Relaxed crystal structures

(NH4)2WCl6 (Fm-3m), relaxed in r2SCAN+rVV10:
{"group": "Fm-3m", "cell": {"a": 9.802}, "sites": [["N", "8c", 0.25, 0.25, 0.25], ["H", "32f", 0.3104, 0.3104, 0.3104], ["W", "4a", 0, 0, 0], ["Cl", "24e", 0.2429, 0, 0]]}

K2WCl6 (I4/mmm), relaxed in r2SCAN+rVV10:
{"group": "I4/mmm", "cell": {"a": 6.757, "c": 10.164}, "sites": [["K", "4d", 0, 0.5, 0.25], ["W", "2a", 0, 0, 0], ["Cl", "4e", 0, 0, 0.2377], ["Cl", "8h", 0.247, 0.247, 0]]}

Tl2WCl6 (I4/mmm), relaxed in r2SCAN+rVV10:
{"group": "I4/mmm", "cell": {"a": 6.778, "c": 10.152}, "sites": [["Tl", "4d", 0, 0.5, 0.25], ["W", "2a", 0, 0, 0], ["Cl", "4e", 0, 0, 0.2377], ["Cl", "8h", 0.2461, 0.2461, 0]]}

LiTl2WCl6 (Fm-3m), relaxed in r2SCAN+rVV10:
{"group": "Fm-3m", "cell": {"a": 9.859}, "sites": [["Tl", "8c", 0.25, 0.25, 0.25], ["Li", "4b", 0.5, 0.5, 0.5], ["W", "4a", 0, 0, 0], ["Cl", "24e", 0.2461, 0, 0]]}

ScWCl6 (Fm-3m), relaxed in r2SCAN+rVV10:
{"group": "Fm-3m", "cell": {"a": 9.768}, "sites": [["Sc", "4b", 0.5, 0.5, 0.5], ["W", "4a", 0, 0, 0], ["Cl", "24e", 0.247, 0, 0]]}

Cs2WCl6 (I4/mmm), relaxed in r2SCAN+rVV10:
{"group": "I4/mmm", "cell": {"a": 7.087, "c": 10.51}, "sites": [["Cs", "4d", 0, 0.5, 0.25], ["W", "2a", 0, 0, 0], ["Cl", "4e", 0, 0, 0.2307], ["Cl", "8h", 0.2367, 0.2367, 0]]}

HgW2Cl6 (Fm-3m), relaxed in r2SCAN+rVV10:
{"group": "Fm-3m", "cell": {"a": 9.697}, "sites": [["Hg", "4a", 0, 0, 0], ["W", "8c", 0.25, 0.25, 0.25], ["Cl", "24d", 0, 0.25, 0.25]]}

Cs2LiWCl6 (Fm-3m), relaxed in r2SCAN+rVV10:
{"group": "Fm-3m", "cell": {"a": 10.113}, "sites": [["Cs", "8c", 0.25, 0.25, 0.25], ["Li", "4b", 0.5, 0.5, 0.5], ["W", "4a", 0, 0, 0], ["Cl", "24e", 0.2426, 0, 0]]}

Cs2AgWCl6 (Fm-3m), relaxed in r2SCAN+rVV10:
{"group": "Fm-3m", "cell": {"a": 10.291}, "sites": [["Cs", "8c", 0.25, 0.25, 0.25], ["Ag", "4b", 0.5, 0.5, 0.5], ["W", "4a", 0, 0, 0], ["Cl", "24e", 0.238, 0, 0]]}

Cs2NaWCl6 (Fm-3m), relaxed in r2SCAN+rVV10:
{"group": "Fm-3m", "cell": {"a": 10.328}, "sites": [["Cs", "8c", 0.25, 0.25, 0.25], ["Na", "4b", 0.5, 0.5, 0.5], ["W", "4a", 0, 0, 0], ["Cl", "24e", 0.2367, 0, 0]]}

Rb2WCl6 (I4/mmm), relaxed in r2SCAN+rVV10:
{"group": "I4/mmm", "cell": {"a": 6.874, "c": 10.272}, "sites": [["Rb", "4d", 0, 0.5, 0.25], ["W", "2a", 0, 0, 0], ["Cl", "4e", 0, 0, 0.2356], ["Cl", "8h", 0.2434, 0.2434, 0]]}
